Relaxed structures: Fm-3m TaN(100) on P4mm BaTiO3(100)

8 cells of TaN(100) on 5 of BaTiO3(100), with [010] along [02-1]; the film is strained by +2.9% and +1.3% in the plane and −0.6% along its normal. The learned potential PET-MAD placed the film on the substrate, for up to three pairs of terminations. DFT then relaxed up to 6 Å on each side of the interface, with the rest of the substrate held and the rest of the film rigid, and the same atoms of each slab alone.

The strained slab of Fm-3m TaN(100) alone (48 N and 48 Ta atoms), relaxed in r2SCAN+rVV10:
96
Lattice="-7.9523 4.0379 0 -3.9762 -8.0758 0 0 0 25.6" pbc="T T F"
N -7.919 -4.083 7.003
N -1.948 -2.062 6.989
N -4.918 -2.956 7.169
N -2.875 1.049 7.199
N -8.867 -0.995 7.32
N -6.911 3.053 7.314
N -3.905 -5.982 7.369
N -5.871 0.057 7.359
Ta -5.968 -4.94 7.491
Ta -2.981 -3.941 7.512
Ta -9.745 -3.045 7.512
Ta -6.952 -2.173 7.487
Ta -3.803 -1.02 7.484
Ta -1.03 -0.138 7.487
Ta -8 1.102 7.509
Ta -4.817 2.025 7.514
Ta -7.921 -3.917 9.414
Ta -1.829 -1.969 9.414
N -6.046 -5.09 9.546
Ta -4.846 -3.144 9.467
N -6.706 -1.912 9.514
N -3.877 -1.141 9.542
Ta -5.707 0.111 9.54
N -0.98 0.223 9.515
Ta -3.061 0.998 9.483
N -4.988 2.243 9.548
Ta -3.954 -5.825 9.551
N -2.71 -3.967 9.555
N -10.054 -3.041 9.557
Ta -8.816 -1.142 9.573
N -7.811 0.869 9.555
Ta -7.062 3.016 9.578
N -7.818 -4.154 11.576
N -4.981 -2.786 11.607
N -2.072 -2.017 11.569
N -2.688 1.104 11.62
N -3.848 -6.189 11.689
Ta -5.753 -4.929 11.748
Ta -3.084 -4.005 11.71
Ta -9.686 -2.933 11.722
Ta -7.068 -2.033 11.668
N -8.956 -0.757 11.685
Ta -3.916 -0.82 11.746
Ta -0.844 -0.154 11.669
N -6.06 -0.025 11.682
Ta -7.936 1.223 11.725
Ta -4.797 1.888 11.696
N -6.66 3.125 11.684
Ta -3.977 -6.194 13.767
Ta -7.953 -4.175 13.767
Ta -4.971 -3.165 13.767
Ta -1.989 -2.156 13.767
Ta -8.947 -1.146 13.767
Ta -5.965 -0.137 13.767
Ta -2.983 0.873 13.767
Ta -6.959 2.892 13.767
N -5.98 -5.196 13.903
N -2.998 -4.187 13.903
N -9.956 -3.178 13.903
N -6.974 -2.168 13.903
N -3.992 -1.158 13.903
N -1.01 -0.149 13.903
N -7.968 0.86 13.903
N -4.986 1.87 13.903
N -3.852 -6.089 15.934
N -7.828 -4.07 15.934
N -4.846 -3.061 15.934
N -1.864 -2.052 15.934
N -8.822 -1.042 15.934
N -5.84 -0.033 15.934
N -2.858 0.977 15.934
N -6.834 2.996 15.934
Ta -5.835 -5.09 16.14
Ta -2.853 -4.08 16.14
Ta -9.812 -3.071 16.14
Ta -6.83 -2.062 16.14
Ta -3.847 -1.052 16.14
Ta -0.865 -0.043 16.14
Ta -7.824 0.967 16.14
Ta -4.842 1.976 16.14
Ta -3.934 -6.234 18.058
Ta -7.91 -4.215 18.058
Ta -4.928 -3.205 18.058
Ta -1.946 -2.196 18.058
Ta -8.904 -1.186 18.058
Ta -5.922 -0.177 18.058
Ta -2.94 0.833 18.058
Ta -6.916 2.852 18.058
N -5.917 -5.218 18.395
N -2.935 -4.209 18.395
N -9.893 -3.199 18.395
N -6.911 -2.19 18.395
N -3.929 -1.18 18.395
N -0.947 -0.171 18.395
N -7.905 0.839 18.395
N -4.923 1.848 18.395

The interface (25 Ba, 48 N, 75 O, 48 Ta and 25 Ti atoms), relaxed in r2SCAN+rVV10:
221
Lattice="-7.9523 4.0379 0 -3.9762 -8.0758 0 0 0 46.08" pbc="T T F"
O -3.88 -6.147 7.006
O -9.894 -4.188 7.027
O -5.917 -4.189 7.027
O -7.856 -2.109 7.006
O -3.88 -2.109 7.006
O -9.893 -0.151 7.027
O -5.917 -0.151 7.027
O -1.941 -0.151 7.027
O -7.856 1.929 7.006
O -3.88 1.929 7.006
Ti -6.04 -5.98 7.138
Ti -10.016 -1.942 7.138
Ti -6.04 -1.942 7.138
Ti -2.064 -1.942 7.138
Ti -6.04 2.096 7.138
Ba -7.971 -4.029 8.938
Ba -3.995 -4.029 8.938
Ba -7.971 0.009 8.938
Ba -3.995 0.009 8.938
Ba -0.019 0.009 8.938
O -5.942 -6.109 9.018
O -9.918 -2.072 9.018
O -5.942 -2.072 9.018
O -1.966 -2.072 9.018
O -5.942 1.966 9.018
O -3.928 -6.114 11.005
Ti -6.033 -5.975 11.023
O -9.921 -4.141 11.008
O -5.945 -4.141 11.008
O -7.904 -2.076 11.005
O -3.928 -2.076 11.005
Ti -10.009 -1.937 11.023
Ti -6.033 -1.937 11.023
Ti -2.057 -1.937 11.023
O -9.921 -0.103 11.008
O -5.945 -0.103 11.008
O -1.969 -0.103 11.008
O -7.904 1.962 11.005
O -3.928 1.962 11.005
Ti -6.033 2.101 11.023
Ba -3.976 -8.063 12.991
O -5.964 -6.101 12.991
Ba -7.952 -4.025 12.991
Ba -3.976 -4.025 12.991
O -9.94 -2.064 12.991
O -5.964 -2.063 12.991
O -1.988 -2.063 12.991
Ba -7.952 0.013 12.991
Ba -3.976 0.013 12.991
O -5.964 1.974 12.991
O -3.976 -6.101 14.979
Ti -5.964 -5.989 14.979
O -9.94 -4.123 14.979
O -5.964 -4.123 14.979
O -7.952 -2.064 14.979
O -3.976 -2.063 14.979
Ti -9.94 -1.951 14.979
Ti -5.964 -1.951 14.979
Ti -1.988 -1.951 14.979
O -9.94 -0.085 14.979
O -5.964 -0.085 14.979
O -1.988 -0.085 14.979
O -7.952 1.974 14.979
O -3.976 1.974 14.979
Ti -5.964 2.087 14.979
Ba -3.976 -8.063 16.967
O -5.964 -6.101 16.967
Ba -7.952 -4.025 16.967
Ba -3.976 -4.025 16.967
O -9.94 -2.064 16.967
O -5.964 -2.063 16.967
O -1.988 -2.063 16.967
Ba -7.952 0.013 16.967
Ba -3.976 0.013 16.967
O -5.964 1.974 16.967
O -3.976 -6.101 18.956
Ti -5.964 -5.989 18.956
O -9.94 -4.123 18.956
O -5.964 -4.123 18.956
O -7.952 -2.064 18.956
O -3.976 -2.063 18.956
Ti -9.94 -1.951 18.956
Ti -5.964 -1.951 18.956
Ti -1.988 -1.951 18.956
O -9.94 -0.085 18.956
O -5.964 -0.085 18.956
O -1.988 -0.085 18.956
O -7.952 1.974 18.956
O -3.976 1.974 18.956
Ti -5.964 2.087 18.956
Ba -3.98 -8.066 20.937
O -5.96 -6.072 20.927
Ba -7.991 -4.068 20.936
Ba -3.94 -4.073 20.941
O -9.907 -2.065 20.926
O -2.025 -2.062 20.929
Ba -7.99 0.048 20.938
Ba -3.936 0.046 20.942
O -5.96 1.943 20.924
O -5.961 -2.062 20.952
Ti -5.964 -2.013 22.753
O -3.959 -6.098 22.949
Ti -5.967 -6.014 23.032
O -9.946 -4.12 22.958
O -5.948 -4.033 23.045
O -7.871 -2.082 23.05
Ti -9.974 -1.97 23.022
Ti -1.982 -1.958 23.026
O -9.935 -0.071 22.974
O -5.963 -0.144 23.037
O -1.994 -0.044 22.973
O -7.972 1.986 22.952
O -3.961 1.992 22.967
Ti -5.968 2.075 23.011
O -4.044 -2.065 23.058
O -5.973 1.941 24.844
O -5.923 -6.065 24.863
Ba -7.93 -4.055 24.927
Ba -11.917 -4.036 24.891
O -9.924 -2.091 24.855
O -2.015 -2.045 24.86
Ba -7.967 -0.035 24.883
Ba -3.961 -3.988 24.992
Ba -4.015 0.015 24.952
O -5.971 -2.079 25.863
N -8.042 -1.061 27.704
N -7.026 -4.124 27.838
Ta -6.159 -2.032 27.76
N -2.166 0.822 27.772
N -8.901 1.917 27.846
N -6.044 3 27.937
N -3.084 -6.093 27.989
N -3.985 -3.102 28.041
N -4.993 -0.129 27.971
Ta -5.167 -5.373 28.179
Ta -9.008 -3.08 28.214
Ta -2.864 -1.187 28.2
Ta -9.86 -0.09 28.224
Ta -7.01 0.887 28.233
Ta -4.056 1.976 28.227
Ta -0.138 -0.058 28.265
Ta -7.155 -4.135 30.126
N -6.029 -2.202 30.116
Ta -7.954 -1.048 30.088
Ta -2.006 0.968 30.134
Ta -9.864 -5.064 30.212
N -5.08 -4.944 30.21
Ta -3.963 -2.991 30.228
Ta -1.2 -2.143 30.176
N -3.149 -0.897 30.206
Ta -5.215 -0.151 30.196
Ta -3.216 -6.163 30.261
N -2.117 -4.239 30.274
N -9.09 -2.949 30.252
N -7.092 1.107 30.256
N -4.028 1.789 30.273
N -7.968 3.822 30.281
N -6.831 -4.004 32.289
N -1.019 -1.911 32.316
N -8.061 -1.211 32.282
N -4.982 0.114 32.336
N -2.23 0.843 32.286
Ta -4.101 -7.955 32.431
Ta -8.019 -5.928 32.441
Ta -5.006 -5.328 32.383
Ta -8.93 -3.282 32.411
N -4.105 -3.294 32.37
N -10.809 -2.015 32.371
Ta -5.947 -1.961 32.393
Ta -3.141 -1.205 32.361
Ta -7.094 0.811 32.403
N -6.191 2.896 32.354
Ta -9.9 0.067 32.451
Ta -3.165 -6.268 34.459
Ta -7.141 -4.249 34.459
Ta -4.159 -3.239 34.459
Ta -1.176 -2.23 34.459
Ta -8.135 -1.221 34.459
Ta -5.153 -0.211 34.459
Ta -2.17 0.798 34.459
Ta -6.147 2.817 34.459
N -5.167 -5.271 34.596
N -2.185 -4.261 34.596
N -9.143 -3.252 34.596
N -6.161 -2.242 34.596
N -3.179 -1.233 34.596
N -0.197 -0.223 34.596
N -7.155 0.786 34.596
N -4.173 1.796 34.596
N -3.039 -6.164 36.627
N -7.016 -4.145 36.627
N -4.034 -3.135 36.627
N -1.052 -2.126 36.627
N -8.01 -1.116 36.627
N -5.028 -0.107 36.627
N -2.046 0.903 36.627
N -6.022 2.922 36.627
Ta -5.023 -5.164 36.832
Ta -8.999 -3.145 36.832
Ta -6.017 -2.136 36.832
Ta -3.035 -1.126 36.832
Ta -9.993 -0.117 36.832
Ta -7.011 0.893 36.832
Ta -4.029 1.902 36.832
Ta -8.005 3.921 36.832
Ta -3.121 -6.308 38.751
Ta -7.097 -4.289 38.751
Ta -4.115 -3.28 38.751
Ta -1.133 -2.27 38.751
Ta -8.091 -1.26 38.751
Ta -5.109 -0.251 38.751
Ta -2.127 0.758 38.751
Ta -6.103 2.777 38.751
N -5.105 -5.292 39.088
N -2.123 -4.283 39.088
N -9.081 -3.273 39.088
N -6.099 -2.264 39.088
N -3.117 -1.255 39.088
N -0.135 -0.245 39.088
N -7.093 0.764 39.088
N -4.111 1.774 39.088
